Relaxed surfaces of Ti7TaN8 (Fm-3m)

Miller indices refer to the conventional cell with roughly a = 8.6 Å. A slab's termination, or an adsorbate's site, needn't be the most stable one. Unless it was free, the lattice is the bulk crystal's, which may come from another functional.

A (100) slab with Cl added as an adsorbate (ClN16Ta2Ti14), relaxed in RPBE with the first 16 atoms held:
33
Lattice="6.0784 0 0 0 6.0784 0 0 0 21.3609" pbc="T T F"
N 0 0 6.139
N 3.039 0 6.167
N 0 3.039 6.167
N 3.039 3.039 6.172
Ti 1.524 1.524 6.333
Ti 4.555 1.524 6.333
Ti 1.524 4.555 6.333
Ti 4.555 4.555 6.333
Ta 0 0 8.363
Ti 3.039 0 8.363
N 1.529 1.529 8.363
N 4.549 1.529 8.363
Ti 0 3.039 8.363
Ti 3.039 3.039 8.363
N 1.529 4.549 8.363
N 4.549 4.549 8.363
N 0 0 10.536
N 3.039 0 10.523
Ti 1.539 1.539 10.514
Ti 4.54 1.539 10.514
N 0 3.039 10.523
Ti 1.539 4.54 10.514
Ti 4.54 4.54 10.514
N 3.039 3.039 10.556
Ti 0 0 12.522
Ti 3.039 0 12.538
Ti 0 3.039 12.538
N 1.51 1.51 12.686
N 4.569 1.51 12.686
N 1.51 4.569 12.686
N 4.569 4.569 12.686
Ta 3.039 3.039 12.777
Cl 3.039 3.039 15.185

A (100) slab with Cl added as an adsorbate (ClN16Ta2Ti14), relaxed in RPBE with the first 16 atoms held:
33
Lattice="6.0784 0 0 0 6.0784 0 0 0 21.3609" pbc="T T F"
N 1.52 1.52 6.123
N 4.558 1.52 6.123
N 1.52 4.558 6.123
N 4.558 4.558 6.123
Ti 0 0 6.324
Ti 3.039 0 6.335
Ti 0 3.039 6.335
Ta 3.039 3.039 6.326
N 0 0 8.335
N 3.039 0 8.349
Ti 1.52 1.52 8.349
Ti 4.559 1.52 8.349
N 0 3.039 8.349
Ti 1.52 4.559 8.349
Ti 4.559 4.559 8.349
N 3.039 3.039 8.363
N 1.529 1.529 10.518
N 4.548 1.534 10.515
Ti 3.067 3.067 10.512
Ti 6.057 3.062 10.488
N 1.534 4.548 10.515
N 4.547 4.547 10.549
Ti 3.062 6.057 10.488
Ta 6.057 6.057 10.503
Ti 1.533 1.533 12.523
N 3.028 0.015 12.649
Ti 4.556 1.524 12.551
N 0.015 3.028 12.649
Ti 1.524 4.556 12.551
N 0.012 0.012 12.672
N 3.028 3.028 12.653
Ti 4.545 4.545 12.83
Cl 4.538 4.538 15.153

A (100) slab with N added as an adsorbate (N17Ta2Ti14), relaxed in RPBE with the first 16 atoms held:
33
Lattice="6.0784 0 0 0 6.0784 0 0 0 21.3609" pbc="T T F"
N 0 0 6.139
N 3.039 0 6.167
N 0 3.039 6.167
N 3.039 3.039 6.172
Ti 1.524 1.524 6.333
Ti 4.555 1.524 6.333
Ti 1.524 4.555 6.333
Ti 4.555 4.555 6.333
Ta 0 0 8.363
Ti 3.039 0 8.363
N 1.529 1.529 8.363
N 4.549 1.529 8.363
Ti 0 3.039 8.363
Ti 3.039 3.039 8.363
N 1.529 4.549 8.363
N 4.549 4.549 8.363
N 3.039 0 10.541
Ti 1.567 1.567 10.49
Ti 4.512 1.567 10.49
N 0 3.039 10.541
N 3.039 3.039 10.483
Ti 1.567 4.512 10.49
Ti 4.512 4.512 10.49
N 0 0 10.563
Ti 0 0 12.528
Ti 3.039 0 12.547
Ti 0 3.039 12.547
N 1.496 1.496 12.657
N 4.582 1.496 12.657
N 1.496 4.582 12.657
N 4.582 4.582 12.657
Ta 3.039 3.039 13.196
N 3.039 3.039 14.945

A (100) slab with N added as an adsorbate (N17Ta2Ti14), relaxed in RPBE with the first 16 atoms held:
33
Lattice="6.0784 0 0 0 6.0784 0 0 0 21.3609" pbc="T T F"
N 0 0 6.139
N 3.039 0 6.167
N 0 3.039 6.167
N 3.039 3.039 6.172
Ti 1.524 1.524 6.333
Ti 4.555 1.524 6.333
Ti 1.524 4.555 6.333
Ti 4.555 4.555 6.333
Ta 0 0 8.363
Ti 3.039 0 8.363
N 1.529 1.529 8.363
N 4.549 1.529 8.363
Ti 0 3.039 8.363
Ti 3.039 3.039 8.363
N 1.529 4.549 8.363
N 4.549 4.549 8.363
N 0.023 0 10.531
N 3.03 0 10.519
Ti 1.495 1.592 10.483
Ti 4.584 1.581 10.478
Ti 1.495 4.486 10.483
Ti 4.584 4.497 10.478
N 0.005 3.039 10.555
N 3.028 3.039 10.624
Ti 0.057 0 12.498
Ti 3.074 0 12.476
N 4.559 1.39 12.509
N 4.559 4.689 12.509
N 1.518 1.512 12.803
N 1.518 4.566 12.803
Ta 2.999 3.039 12.896
Ti 5.749 3.039 13.126
N 4.346 3.039 14.339

A (100) slab with N added as an adsorbate (N17Ta2Ti14), relaxed in RPBE with the first 16 atoms held:
33
Lattice="6.0784 0 0 0 6.0784 0 0 0 21.3609" pbc="T T F"
N 0 0 6.139
N 3.039 0 6.167
N 0 3.039 6.167
N 3.039 3.039 6.172
Ti 1.524 1.524 6.333
Ti 4.555 1.524 6.333
Ti 1.524 4.555 6.333
Ti 4.555 4.555 6.333
Ta 0 0 8.363
Ti 3.039 0 8.363
N 1.529 1.529 8.363
N 4.549 1.529 8.363
Ti 0 3.039 8.363
Ti 3.039 3.039 8.363
N 1.529 4.549 8.363
N 4.549 4.549 8.363
N 3.041 0.005 10.508
N 6.075 0.006 10.53
Ti 1.507 1.541 10.502
Ti 4.568 1.535 10.468
N 6.078 3.034 10.548
Ti 4.572 4.541 10.494
Ti 1.512 4.572 10.519
N 3.035 3.031 10.555
Ti 0.062 5.993 12.52
Ti 3.007 6.004 12.496
Ta 3.027 3.063 12.647
Ti 6.032 3.06 12.646
N 4.56 4.639 12.632
N 4.573 1.399 12.734
N 1.535 1.505 12.727
N 1.516 4.521 12.789
N 4.557 2.274 13.86

A (100) slab with H added as an adsorbate (HN16Ta2Ti14), relaxed in r2SCAN with the first 16 atoms held:
33
Lattice="6.0195 0 0 0 6.0195 0 0 0 21.2992" pbc="T T F"
N 0 0 6.141
N 3.01 0 6.179
N 0 3.01 6.179
N 3.01 3.01 6.186
Ti 1.507 1.507 6.327
Ti 4.513 1.507 6.327
Ti 1.507 4.513 6.327
Ti 4.513 4.513 6.327
Ta 0 0 8.343
Ti 3.01 0 8.343
N 1.515 1.515 8.343
N 4.504 1.515 8.343
Ti 0 3.01 8.343
Ti 3.01 3.01 8.343
N 1.515 4.504 8.343
N 4.504 4.504 8.343
N 0 0 10.504
N 3.01 0 10.492
Ti 1.534 1.534 10.483
Ti 4.485 1.534 10.483
N 0 3.01 10.492
N 3.01 3.01 10.457
Ti 1.534 4.485 10.483
Ti 4.485 4.485 10.483
Ti 0 0 12.475
Ti 3.01 0 12.497
Ti 0 3.01 12.497
N 1.496 1.496 12.642
N 4.524 1.496 12.642
N 1.496 4.524 12.642
N 4.524 4.524 12.642
Ta 3.009 3.01 12.708
H 3.01 3.01 14.512

A (100) slab with H added as an adsorbate (HN16Ta2Ti14), relaxed in r2SCAN with the first 16 atoms held:
33
Lattice="6.0195 0 0 0 6.0195 0 0 0 21.2992" pbc="T T F"
N 1.503 1.503 6.134
N 4.516 1.503 6.134
N 1.503 4.516 6.134
N 4.516 4.516 6.134
Ti 0 0 6.318
Ti 3.01 0 6.329
Ti 0 3.01 6.329
Ta 3.01 3.01 6.322
N 0 0 8.314
N 3.01 0 8.328
Ti 1.505 1.505 8.328
Ti 4.515 1.505 8.328
N 0 3.01 8.328
N 3.01 3.01 8.343
Ti 1.505 4.515 8.328
Ti 4.515 4.515 8.328
N 1.517 1.519 10.479
N 4.504 1.515 10.481
Ti 0.024 3.036 10.453
Ti 2.983 3.037 10.475
N 1.518 4.501 10.47
N 4.5 4.502 10.479
Ta 0.023 5.997 10.476
Ti 2.984 5.996 10.453
Ti 1.507 1.507 12.503
Ti 4.505 1.515 12.474
Ti 4.513 4.513 12.503
N 3.018 0.011 12.602
N 6.01 0.009 12.639
N 3.019 3.001 12.603
N 6.009 3.002 12.602
Ti 1.513 4.507 12.723
H 1.527 4.492 14.461

A (100) slab with Cl added as an adsorbate (ClN16Ta2Ti14), relaxed in r2SCAN with the first 16 atoms held:
33
Lattice="6.0195 0 0 0 6.0195 0 0 0 21.2992" pbc="T T F"
N 0 0 6.141
N 3.01 0 6.179
N 0 3.01 6.179
N 3.01 3.01 6.186
Ti 1.507 1.507 6.327
Ti 4.513 1.507 6.327
Ti 1.507 4.513 6.327
Ti 4.513 4.513 6.327
Ta 0 0 8.343
Ti 3.01 0 8.343
N 1.515 1.515 8.343
N 4.504 1.515 8.343
Ti 0 3.01 8.343
Ti 3.01 3.01 8.343
N 1.515 4.504 8.343
N 4.504 4.504 8.343
N 0 0 10.5
N 3.01 0 10.485
Ti 1.521 1.521 10.474
Ti 4.498 1.521 10.474
N 0 3.01 10.485
N 3.01 3.01 10.518
Ti 1.521 4.498 10.474
Ti 4.498 4.498 10.474
Ti 0 0 12.471
Ti 3.01 0 12.486
Ti 0 3.01 12.486
N 1.496 1.496 12.616
N 4.524 1.496 12.616
N 1.496 4.524 12.616
N 4.524 4.524 12.617
Ta 3.009 3.009 12.718
Cl 3.01 3.01 15.095

A (100) slab with Cl added as an adsorbate (ClN16Ta2Ti14), relaxed in r2SCAN with the first 16 atoms held:
33
Lattice="6.0195 0 0 0 6.0195 0 0 0 21.2992" pbc="T T F"
N 1.503 1.503 6.134
N 4.516 1.503 6.134
N 1.503 4.516 6.134
N 4.516 4.516 6.134
Ti 0 0 6.318
Ti 3.01 0 6.329
Ti 0 3.01 6.329
Ta 3.01 3.01 6.322
N 0 0 8.314
N 3.01 0 8.328
Ti 1.505 1.505 8.328
Ti 4.515 1.505 8.328
N 0 3.01 8.328
N 3.01 3.01 8.343
Ti 1.505 4.515 8.328
Ti 4.515 4.515 8.328
Ti 0.019 3.032 10.446
Ti 2.987 6 10.446
N 1.516 1.52 10.475
N 4.504 1.516 10.478
Ti 2.985 3.035 10.465
N 1.516 4.503 10.508
N 4.499 4.503 10.475
Ta 0.02 6 10.465
Ti 1.504 1.507 12.496
Ti 4.499 1.52 12.47
Ti 4.512 4.516 12.496
N 3.018 0.015 12.579
N 6.007 0.012 12.612
N 3.02 3 12.579
N 6.004 3.001 12.579
Ti 1.516 4.504 12.759
Cl 1.536 4.484 15.053

A (100) slab with N added as an adsorbate (N17Ta2Ti14), relaxed in r2SCAN with the first 16 atoms held:
33
Lattice="6.0195 0 0 0 6.0195 0 0 0 21.2992" pbc="T T F"
N 0 0 6.141
N 3.01 0 6.179
N 0 3.01 6.179
N 3.01 3.01 6.186
Ti 1.507 1.507 6.327
Ti 4.513 1.507 6.327
Ti 1.507 4.513 6.327
Ti 4.513 4.513 6.327
Ta 0 0 8.343
Ti 3.01 0 8.343
N 1.515 1.515 8.343
N 4.504 1.515 8.343
Ti 0 3.01 8.343
Ti 3.01 3.01 8.343
N 1.515 4.504 8.343
N 4.504 4.504 8.343
N 3.01 3.01 10.438
N 0 0 10.527
N 3.01 0 10.498
Ti 1.551 1.551 10.453
Ti 4.469 1.551 10.453
N 0 3.01 10.498
Ti 1.551 4.469 10.453
Ti 4.469 4.469 10.453
Ti 0 0 12.479
Ti 3.01 0 12.491
Ti 0 3.01 12.491
N 1.482 1.482 12.586
N 4.537 1.482 12.586
N 1.482 4.537 12.586
N 4.537 4.537 12.586
Ta 3.01 3.01 13.137
N 3.01 3.01 14.86

A (100) slab with N added as an adsorbate (N17Ta2Ti14), relaxed in r2SCAN with the first 16 atoms held:
33
Lattice="6.0195 0 0 0 6.0195 0 0 0 21.2992" pbc="T T F"
N 0 0 6.141
N 3.01 0 6.179
N 0 3.01 6.179
N 3.01 3.01 6.186
Ti 1.507 1.507 6.327
Ti 4.513 1.507 6.327
Ti 1.507 4.513 6.327
Ti 4.513 4.513 6.327
Ta 0 0 8.343
Ti 3.01 0 8.343
N 1.515 1.515 8.343
N 4.504 1.515 8.343
Ti 0 3.01 8.343
Ti 3.01 3.01 8.343
N 1.515 4.504 8.343
N 4.504 4.504 8.343
Ti 4.534 1.562 10.437
Ti 4.534 4.458 10.437
N 0.02 0 10.491
N 2.996 0 10.478
Ti 1.485 1.574 10.452
N 0.004 3.01 10.523
Ti 1.485 4.445 10.452
N 3 3.01 10.576
Ti 0.041 0 12.444
Ti 3.031 0 12.424
N 4.513 1.375 12.438
N 4.513 4.645 12.438
N 1.504 1.502 12.721
N 1.504 4.517 12.721
Ta 3.019 3.01 12.847
Ti 5.759 3.01 12.997
N 4.365 3.01 14.235

A (100) slab with S added as an adsorbate (N16STa2Ti14), relaxed in r2SCAN with the first 16 atoms held:
33
Lattice="6.0195 0 0 0 6.0195 0 0 0 21.2992" pbc="T T F"
N 0 0 6.141
N 3.01 0 6.179
N 0 3.01 6.179
N 3.01 3.01 6.186
Ti 1.507 1.507 6.327
Ti 4.513 1.507 6.327
Ti 1.507 4.513 6.327
Ti 4.513 4.513 6.327
Ta 0 0 8.343
Ti 3.01 0 8.343
N 1.515 1.515 8.343
N 4.504 1.515 8.343
Ti 0 3.01 8.343
Ti 3.01 3.01 8.343
N 1.515 4.504 8.343
N 4.504 4.504 8.343
N 0.001 0.001 10.522
N 3.01 0 10.484
Ti 1.542 1.542 10.454
Ti 4.477 1.543 10.453
N 0 3.01 10.484
N 3.01 3.01 10.489
Ti 1.543 4.477 10.453
Ti 4.477 4.477 10.453
Ti 0 0 12.464
Ti 3.01 0.001 12.476
Ti 0.001 3.01 12.476
N 1.505 1.505 12.593
N 4.514 1.506 12.591
N 1.506 4.514 12.591
N 4.515 4.515 12.59
Ta 3.01 3.01 13.057
S 3.013 3.013 15.234

A (100) slab with N4TaTi3 beyond the crystal's formula (N20Ta3Ti17), relaxed in r2SCAN:
40
Lattice="6.0195 0 0 0 6.0195 0 0 0 23.4129" pbc="T T F"
N 1.504 1.504 7.369
N 4.515 1.504 7.369
N 1.504 4.515 7.369
N 4.515 4.515 7.369
Ti 0 0 7.576
Ti 3.01 0 7.584
Ti 0 3.01 7.584
Ta 3.01 3.01 7.582
N 0 0 9.575
N 3.01 0 9.588
Ti 1.502 1.502 9.569
Ti 4.518 1.502 9.569
N 0 3.01 9.588
N 3.01 3.01 9.601
Ti 1.502 4.518 9.569
Ti 4.518 4.518 9.569
Ta 0 0 11.706
Ti 3.01 0 11.706
N 1.514 1.514 11.706
N 4.506 1.514 11.706
Ti 0 3.01 11.706
Ti 3.01 3.01 11.706
N 1.514 4.506 11.706
N 4.506 4.506 11.706
N 0 0 13.838
N 3.01 0 13.825
Ti 1.502 1.502 13.844
Ti 4.518 1.502 13.844
N 0 3.01 13.825
N 3.01 3.01 13.812
Ti 1.502 4.518 13.844
Ti 4.518 4.518 13.844
Ti 0 0 15.837
Ti 3.01 0 15.829
Ti 0 3.01 15.829
Ta 3.01 3.01 15.831
N 1.504 1.504 16.044
N 4.515 1.504 16.044
N 1.504 4.515 16.044
N 4.515 4.515 16.044

A (100) slab with N4Ti4 beyond the crystal's formula (N20Ta2Ti18), relaxed in r2SCAN:
40
Lattice="6.0195 0 0 0 6.0195 0 0 0 23.4419" pbc="T T F"
N 0 0 7.363
N 3.01 0 7.43
N 0 3.01 7.43
N 3.01 3.01 7.414
Ti 1.508 1.508 7.585
Ti 4.512 1.508 7.585
Ti 1.508 4.512 7.585
Ti 4.512 4.512 7.585
Ta 0 0 9.563
Ti 3.01 0 9.599
N 1.52 1.52 9.599
N 4.5 1.52 9.599
Ti 0 3.01 9.599
Ti 3.01 3.01 9.58
N 1.52 4.5 9.599
N 4.5 4.5 9.599
N 0 0 11.731
N 3.01 0 11.721
Ti 1.505 1.505 11.721
Ti 4.515 1.505 11.721
N 0 3.01 11.721
N 3.01 3.01 11.711
Ti 1.505 4.515 11.721
Ti 4.515 4.515 11.721
Ti 3.01 0 13.843
N 1.49 1.49 13.842
N 4.529 1.49 13.842
Ti 0 3.01 13.843
N 1.49 4.529 13.842
N 4.529 4.529 13.842
Ti 0 0 13.862
Ta 3.01 3.01 13.879
Ti 1.502 1.502 15.857
Ti 4.517 1.502 15.857
Ti 1.502 4.517 15.857
Ti 4.517 4.517 15.857
N 0 0 16.028
N 3.01 0 16.012
N 0 3.01 16.012
N 3.01 3.01 16.079

A (100) slab with N8Ta2Ti4 beyond the crystal's formula (N40Ta6Ti32), relaxed in r2SCAN:
78
Lattice="6.0195 0 0 0 12.0391 0 0 0 23.4129" pbc="T T F"
N 1.512 4.517 7.388
N 4.508 4.517 7.388
N 1.512 7.522 7.388
N 4.508 7.522 7.388
N 1.425 1.612 7.452
N 4.595 1.612 7.452
N 1.425 10.427 7.452
N 4.595 10.427 7.452
Ti 0 0 7.572
Ta 3.01 2.913 7.573
Ti 0 3.069 7.599
Ti 0 6.02 7.582
Ti 3.01 6.02 7.58
Ti 0 8.97 7.599
Ta 3.01 9.126 7.573
Ti 1.561 1.43 9.54
Ti 4.458 1.43 9.54
N 3.01 6.02 9.544
Ti 1.561 10.609 9.54
Ti 4.458 10.609 9.54
N 0 0 9.551
N 0 3.009 9.576
N 3.01 3.002 9.584
Ti 1.505 4.539 9.576
Ti 4.515 4.539 9.576
N 0 6.02 9.593
Ti 1.505 7.5 9.576
Ti 4.515 7.5 9.576
N 0 9.03 9.576
N 3.01 9.037 9.584
N 3.01 0 9.668
Ti 3.01 6.02 11.603
Ta 0 0 11.674
N 1.512 1.519 11.697
N 4.508 1.519 11.697
Ti 0 3.01 11.706
Ti 3.01 3.01 11.706
N 1.512 4.5 11.716
N 4.508 4.5 11.716
Ta 0 6.02 11.739
N 1.512 7.539 11.716
N 4.508 7.539 11.716
Ti 0 9.029 11.706
Ti 3.01 9.029 11.706
N 1.512 10.52 11.697
N 4.508 10.52 11.697
Ti 3.01 0 11.809
N 3.01 6.02 13.745
N 0 0 13.82
Ti 1.505 1.48 13.837
Ti 4.515 1.48 13.837
N 0 3.01 13.837
N 3.01 3.018 13.829
N 0 9.029 13.837
N 3.01 9.022 13.829
Ti 1.505 10.559 13.837
Ti 4.515 10.559 13.837
N 3.01 0 13.868
Ti 1.561 4.59 13.873
Ti 4.458 4.59 13.873
N 0 6.02 13.862
Ti 1.561 7.449 13.873
Ti 4.458 7.449 13.873
Ti 0 0 15.831
Ti 3.01 0 15.833
Ti 0 2.95 15.814
Ta 3.01 3.107 15.84
Ti 0 6.02 15.841
Ta 3.01 8.932 15.84
Ti 0 9.089 15.814
N 1.512 1.502 16.025
N 4.508 1.502 16.025
N 1.425 4.408 15.961
N 4.595 4.408 15.961
N 1.425 7.631 15.961
N 4.595 7.631 15.961
N 1.512 10.537 16.025
N 4.508 10.537 16.025

A (100) slab with N24Ti22 beyond the crystal's formula (N40Ta2Ti36), relaxed in r2SCAN:
78
Lattice="8.5129 0 0 0 8.5129 0 0 0 23.4419" pbc="T T F"
N 4.256 4.256 7.343
N 0 0 7.427
N 4.256 0 7.443
N 2.131 2.131 7.477
N 6.381 2.131 7.477
N 0 4.256 7.479
N 2.131 6.382 7.477
N 6.381 6.382 7.477
Ti 2.185 0 7.604
Ti 6.328 0 7.604
Ti 0 2.165 7.615
Ti 4.256 2.224 7.637
Ti 2.199 4.256 7.646
Ti 6.314 4.256 7.646
Ti 0 6.347 7.615
Ti 4.256 6.289 7.637
Ta 0 0 9.601
N 2.155 0 9.606
Ti 4.256 0 9.575
N 6.358 0 9.606
N 4.256 2.089 9.597
N 0 2.153 9.613
Ti 2.182 2.192 9.614
Ti 6.331 2.192 9.614
Ti 0 4.256 9.641
N 2.117 4.256 9.61
N 6.396 4.256 9.61
Ti 2.182 6.321 9.614
Ti 6.331 6.321 9.614
N 0 6.36 9.613
N 4.256 6.424 9.597
N 0 0 11.738
N 4.256 0 11.661
Ti 0 2.128 11.721
N 2.132 2.128 11.721
Ti 4.256 2.128 11.721
N 6.381 2.128 11.721
N 0 4.256 11.704
Ti 2.233 4.256 11.671
Ti 6.28 4.256 11.671
Ti 0 6.385 11.721
N 2.132 6.385 11.721
Ti 4.256 6.385 11.721
N 6.381 6.385 11.721
Ti 2.233 0 11.77
Ti 6.28 0 11.77
N 4.256 4.256 11.781
Ti 0 0 13.801
N 2.117 0 13.832
N 6.396 0 13.832
N 0 2.104 13.829
Ti 2.182 2.064 13.828
Ti 6.331 2.064 13.828
N 4.256 2.168 13.845
Ta 0 4.256 13.841
N 2.155 4.256 13.836
N 6.358 4.256 13.836
N 4.256 6.345 13.845
N 0 6.409 13.829
Ti 2.182 6.449 13.828
Ti 6.331 6.449 13.828
Ti 4.256 4.256 13.867
Ti 2.199 0 15.796
Ti 6.314 0 15.796
Ti 4.256 2.032 15.805
Ti 0 2.091 15.827
Ti 2.185 4.256 15.838
Ti 6.328 4.256 15.838
Ti 0 6.422 15.827
Ti 4.256 6.48 15.805
N 0 0 15.963
N 2.131 2.125 15.964
N 6.381 2.125 15.964
N 0 4.256 16.015
N 4.256 4.256 15.999
N 2.131 6.387 15.964
N 6.381 6.387 15.964
N 4.256 0 16.099
